Relaxed surfaces of MgTaN2 (P63/mmc)

Miller indices refer to the conventional cell with roughly a = 3.0 Å, c = 10.3 Å. A slab's termination, or an adsorbate's site, needn't be the most stable one. Unless it was free, the lattice is the bulk crystal's, which may come from another functional.

A (10-10) slab (6 Mg, 12 N and 6 Ta atoms), relaxed in RPBE:
24
Lattice="3.0458 0 0 0 10.661 0 0 0 23.6925" pbc="T T F"
Ta 1.523 7.996 7.789
N 0 6.66 8.271
N 0 9.331 8.271
Mg 1.523 0.033 9.256
Mg 1.523 5.298 9.256
N 0 1.324 10.057
N 0 4.007 10.057
Ta 0 7.996 10.251
Ta 1.523 2.665 10.748
N 1.523 6.709 11.035
N 1.523 9.283 11.035
Mg 0 0 11.846
Mg 0 5.33 11.846
N 1.523 1.378 12.658
N 1.523 3.952 12.658
Ta 1.523 7.996 12.944
Ta 0 2.665 13.441
N 0 6.654 13.636
N 0 9.337 13.636
Mg 1.523 5.363 14.437
Mg 1.523 10.628 14.437
N 0 1.33 15.421
N 0 4.001 15.421
Ta 1.523 2.665 15.904

A (10-10) slab with N added as an adsorbate (12 Mg, 25 N and 12 Ta atoms), relaxed in RPBE with the first 32 atoms held:
49
Lattice="6.0916 0 0 0 10.661 0 0 0 23.6925" pbc="T T F"
Ta 1.523 7.996 6.539
Ta 4.569 7.996 6.539
N 0 6.66 7.021
N 3.046 6.66 7.021
N 0 9.331 7.021
N 3.046 9.331 7.021
Mg 1.523 0.033 8.006
Mg 4.569 0.033 8.006
Mg 1.523 5.298 8.006
Mg 4.569 5.298 8.006
N 0 1.324 8.807
N 3.046 1.324 8.807
N 0 4.007 8.807
N 3.046 4.007 8.807
Ta 0 7.996 9.001
Ta 3.046 7.996 9.001
Ta 1.523 2.665 9.498
Ta 4.569 2.665 9.498
N 1.523 6.709 9.785
N 4.569 6.709 9.785
N 1.523 9.283 9.785
N 4.569 9.283 9.785
Mg 0 0 10.596
Mg 3.046 0 10.596
Mg 0 5.33 10.596
Mg 3.046 5.33 10.596
N 1.523 1.378 11.408
N 4.569 1.378 11.408
N 1.523 3.952 11.408
N 4.569 3.952 11.408
Ta 1.523 7.996 11.694
Ta 4.569 7.996 11.694
Ta 0.016 2.665 12.203
Ta 3.007 2.665 12.234
N 3.036 6.656 12.371
N 6.084 6.658 12.373
N 3.036 9.335 12.371
N 6.084 9.334 12.373
Mg 4.528 0 13.195
Mg 1.519 5.345 13.206
Mg 4.528 5.331 13.195
Mg 1.519 10.647 13.205
N 6.046 1.386 13.885
N 6.046 3.945 13.884
N 3.014 1.335 14.227
N 3.015 3.997 14.227
Ta 1.524 2.666 14.804
Ta 4.813 2.666 14.905
N 0.073 2.666 16.233

A (10-10) slab (12 Mg, 24 N and 12 Ta atoms), relaxed in RPBE with the first 32 atoms held:
48
Lattice="6.0916 0 0 0 10.661 0 0 0 23.6925" pbc="T T F"
Ta 1.523 7.996 6.539
Ta 4.569 7.996 6.539
N 0 6.66 7.021
N 3.046 6.66 7.021
N 0 9.331 7.021
N 3.046 9.331 7.021
Mg 1.523 0.033 8.006
Mg 4.569 0.033 8.006
Mg 1.523 5.298 8.006
Mg 4.569 5.298 8.006
N 0 1.324 8.807
N 3.046 1.324 8.807
N 0 4.007 8.807
N 3.046 4.007 8.807
Ta 0 7.996 9.001
Ta 3.046 7.996 9.001
Ta 1.523 2.665 9.498
Ta 4.569 2.665 9.498
N 1.523 6.709 9.785
N 4.569 6.709 9.785
N 1.523 9.283 9.785
N 4.569 9.283 9.785
Mg 0 0 10.596
Mg 3.046 0 10.596
Mg 0 5.33 10.596
Mg 3.046 5.33 10.596
N 1.523 1.378 11.408
N 4.569 1.378 11.408
N 1.523 3.952 11.408
N 4.569 3.952 11.408
Ta 1.523 7.996 11.694
Ta 4.569 7.996 11.694
Ta 0 2.665 12.193
Ta 3.046 2.665 12.193
N 0 6.655 12.386
N 3.046 6.655 12.386
N 0 9.337 12.386
N 3.046 9.337 12.386
Mg 1.523 5.366 13.19
Mg 4.569 5.366 13.189
Mg 1.523 10.626 13.19
Mg 4.569 10.626 13.189
N 0 1.328 14.173
N 3.046 1.328 14.172
N 0 4.003 14.173
N 3.047 4.003 14.173
Ta 1.522 2.666 14.655
Ta 4.567 2.666 14.654
